Relaxed surfaces of La5Si3O (I4/mcm)

Miller indices refer to the conventional cell with roughly a = 8.1 Å, c = 14.3 Å. A slab's termination, or an adsorbate's site, needn't be the most stable one. Unless it was free, the lattice is the bulk crystal's, which may come from another functional.

A (100) slab (30 La, 6 O and 18 Si atoms, net moment 9.6 μB), relaxed in r2SCAN with the first 18 atoms held:
54
Lattice="8.1151 0 0 0 14.2944 0 0 0 26.4149" pbc="T T F"
La 1.33 2.114 11.878
La 6.785 5.033 11.878
La 6.785 9.261 11.878
La 1.33 12.18 11.878
Si 7.162 0 12.255
Si 0.953 7.147 12.255
La 4.058 0 13.207
O 0 3.574 13.207
Si 4.058 3.574 13.207
La 4.058 7.147 13.207
O 0 10.721 13.207
Si 4.058 10.721 13.207
Si 0.953 0 14.16
Si 7.162 7.147 14.16
La 6.785 2.114 14.537
La 1.33 5.033 14.537
La 1.33 9.261 14.537
La 6.785 12.18 14.537
La 2.531 2.191 7.946
La 5.585 4.956 7.946
La 5.585 9.338 7.946
La 2.531 12.103 7.946
Si 4.589 0 8.361
Si 3.526 7.147 8.361
O 4.058 3.574 8.907
O 4.058 10.721 8.907
La 7.736 0 9.113
La 0.38 7.147 9.113
Si 0 3.574 9.354
Si 0 10.721 9.354
Si 2.889 0 10.09
Si 5.227 7.147 10.09
La 5.326 2.099 10.48
La 2.789 5.048 10.48
La 2.789 9.247 10.48
La 5.326 12.195 10.48
La 2.789 2.099 15.935
La 5.326 5.048 15.935
La 5.326 9.247 15.935
La 2.789 12.195 15.935
Si 5.227 0 16.325
Si 2.889 7.147 16.325
Si 0 3.574 17.061
Si 0 10.721 17.061
La 0.38 0 17.302
La 7.736 7.147 17.302
O 4.058 3.574 17.508
O 4.058 10.721 17.508
Si 3.526 0 18.054
Si 4.589 7.147 18.054
La 5.585 2.191 18.469
La 2.531 4.956 18.469
La 2.531 9.338 18.469
La 5.585 12.103 18.469

A (112) slab (30 La, 6 O and 18 Si atoms, net moment 10.7 μB), relaxed in r2SCAN with the first 22 atoms held:
54
Lattice="9.1657 0 0 0 11.4765 0 0 0 29.0637" pbc="T T F"
La 1.981 0 12.295
O 6.564 2.869 12.295
La 1.981 5.738 12.295
O 6.564 8.607 12.295
La 4.248 2.869 12.847
La 7.702 0.988 13.208
La 7.702 4.75 13.208
Si 1.028 2.869 13.481
La 3.01 8.607 14.389
Si 4.767 0 14.532
Si 4.767 5.738 14.532
Si 0.185 7.26 14.532
Si 0.185 9.955 14.532
La 6.524 8.607 14.675
Si 8.507 2.869 15.582
La 1.833 0.988 15.855
La 1.833 4.75 15.855
La 5.287 2.869 16.216
La 7.554 0 16.769
O 2.971 2.869 16.769
La 7.554 5.738 16.769
O 2.971 8.607 16.769
O 0.761 8.411 8.101
La 7.761 7.986 8.194
La 6.116 11.289 8.3
La 1.868 10.399 8.727
La 2.215 6.684 8.762
Si 4.484 8.767 9.064
Si 3.826 1.536 10
La 6.582 3.055 9.98
Si 3.759 4.119 10.119
Si 8.462 0.054 10.25
Si 8.567 5.703 10.243
La 1.013 2.828 10.272
Si 2.921 8.605 11.051
La 5.494 6.773 11.205
La 5.406 10.502 11.451
La 8.856 8.642 11.69
La 0.679 8.642 17.373
La 4.129 10.502 17.613
La 4.041 6.773 17.858
Si 6.613 8.605 18.012
Si 1.073 0.054 18.814
La 8.522 2.828 18.792
Si 0.968 5.703 18.821
Si 5.776 4.119 18.944
Si 5.708 1.536 19.064
La 2.953 3.055 19.084
Si 5.05 8.767 20
La 7.32 6.684 20.302
La 7.666 10.399 20.337
La 3.419 11.289 20.763
La 1.774 7.986 20.869
O 8.774 8.411 20.963

A (213) slab (40 La, 8 O and 24 Si atoms, net moment 7.9 μB), relaxed in r2SCAN with the first 32 atoms held:
72
Lattice="9.1657 0 0 3.5925 17.7867 0 0 0 26.4666" pbc="T T F"
Si 6.526 1.95 11.002
Si 7.369 6.464 11.09
La 5.721 11.834 11.118
La 11.433 13.745 11.242
La 10.195 7.804 11.29
La 9.166 16.661 11.429
La 3.306 1.79 11.616
La 4.544 7.732 11.567
La 9.018 3.701 11.739
Si 7.369 9.072 11.768
Si 8.213 13.586 11.856
La 5.721 15.475 12.065
O 0.99 1.651 12.151
Si 2.787 10.545 12.151
La 5.573 4.428 12.872
O 10.156 7.205 13.594
Si 11.952 16.098 13.594
La 9.018 11.168 13.68
Si 6.526 13.057 13.889
La 2.129 5.155 14.005
Si 7.369 17.571 13.977
La 7.84 7.066 14.129
La 6.603 1.124 14.177
La 5.573 9.982 14.316
La 0.951 1.052 14.454
La 3.306 12.898 14.503
La 9.018 14.809 14.626
Si 3.777 2.392 14.655
Si 4.62 6.906 14.743
Si 8.36 3.865 15.038
La 2.129 8.795 14.952
O 10.156 12.759 15.038
O 4.384 2.575 8.031
La 3.247 6.801 8.027
La 5.73 0.724 8.224
La 2.181 2.495 8.204
Si 10.059 8.517 8.249
Si 6.31 11.767 8.219
Si 10.944 13.353 8.334
La 4.572 14.51 8.427
La 8.984 5.566 8.502
La 6.837 8.652 8.714
La 3.312 10.483 8.841
La 8.142 14.384 8.811
O 4.491 8.402 9.039
Si 10.937 15.714 8.957
Si 8.07 2.547 9.102
La 5.543 4.293 9.22
La 9.048 11.206 9.417
Si 6.591 17.157 9.451
La 9.104 0.134 10.616
Si 2.697 4.999 10.56
O 4.585 13.971 10.624
La 5.65 15.419 16.3
Si 8.259 9.468 16.354
La 5.515 4.541 16.493
O 6.638 0.469 16.695
Si 2.996 6.431 16.693
Si 3.716 10.845 16.907
La 11.421 16.22 16.917
La 4.293 0.223 17.031
La 6.576 12.23 16.969
La 10.125 12.329 17.322
La 2.253 3.307 17.373
La 8.921 6.046 17.431
Si 3.784 13.269 17.433
Si 1.074 0.36 17.471
La 5.528 8.102 17.501
Si 8.376 14.914 17.516
La 7.903 2.11 17.662
O 6.692 6.176 17.701
La 10.662 8.811 18.202

A (102) slab (40 La, 8 O and 24 Si atoms, net moment 14.7 μB), relaxed in r2SCAN with the first 36 atoms held:
72
Lattice="8.1151 0 0 0 21.6275 0 0 0 25.1002" pbc="T T F"
La 5.387 7.052 10.502
La 2.728 17.866 10.502
Si 5.01 10.163 10.58
Si 3.105 20.976 10.58
La 1.33 2.078 10.993
La 6.785 12.892 10.993
O 0 4.041 11.209
Si 4.058 4.041 11.209
La 0 9.448 11.209
O 0 14.855 11.209
Si 4.058 14.855 11.209
La 0 20.261 11.209
La 1.33 6.004 11.426
La 6.785 16.817 11.426
Si 3.105 8.733 11.839
Si 5.01 19.547 11.839
La 5.387 1.029 11.917
La 2.728 11.843 11.917
La 6.785 4.008 13.184
La 1.33 14.821 13.184
Si 7.162 7.118 13.261
Si 0.953 17.931 13.261
La 5.387 9.847 13.675
La 2.728 20.661 13.675
Si 0 0.996 13.891
O 4.058 0.996 13.891
La 4.058 6.403 13.891
Si 0 11.81 13.891
O 4.058 11.81 13.891
La 4.058 17.216 13.891
La 2.728 2.959 14.107
La 5.387 13.772 14.107
Si 0.953 5.688 14.521
Si 7.162 16.502 14.521
La 1.33 8.798 14.598
La 6.785 19.612 14.598
La 6.747 10.005 8.011
La 1.368 20.819 8.011
Si 0.976 2.26 8.065
Si 7.139 13.074 8.065
La 2.704 5.076 8.256
La 5.412 15.89 8.256
La 4.045 1.667 8.499
La 4.07 12.481 8.499
O 3.786 6.934 8.696
La 2.685 8.951 8.747
O 4.329 17.748 8.696
La 5.43 19.764 8.747
Si 0.058 7.218 8.91
Si 8.057 18.031 8.91
Si 7.212 0.976 9.128
La 6.972 4.136 9.146
Si 0.903 11.79 9.128
La 1.143 14.95 9.146
La 5.201 0.901 15.954
Si 4.961 4.06 15.972
La 2.914 11.714 15.954
Si 3.154 14.874 15.972
Si 4.116 8.633 16.19
Si 3.999 19.447 16.19
La 6.742 6.9 16.353
O 7.843 8.916 16.404
La 1.373 17.714 16.353
O 0.272 19.73 16.404
La 0.013 3.369 16.602
La 8.102 14.183 16.602
La 6.761 10.774 16.845
La 1.354 21.588 16.845
Si 3.082 2.776 17.036
Si 5.033 13.59 17.036
La 2.689 5.845 17.09
La 5.426 16.659 17.09
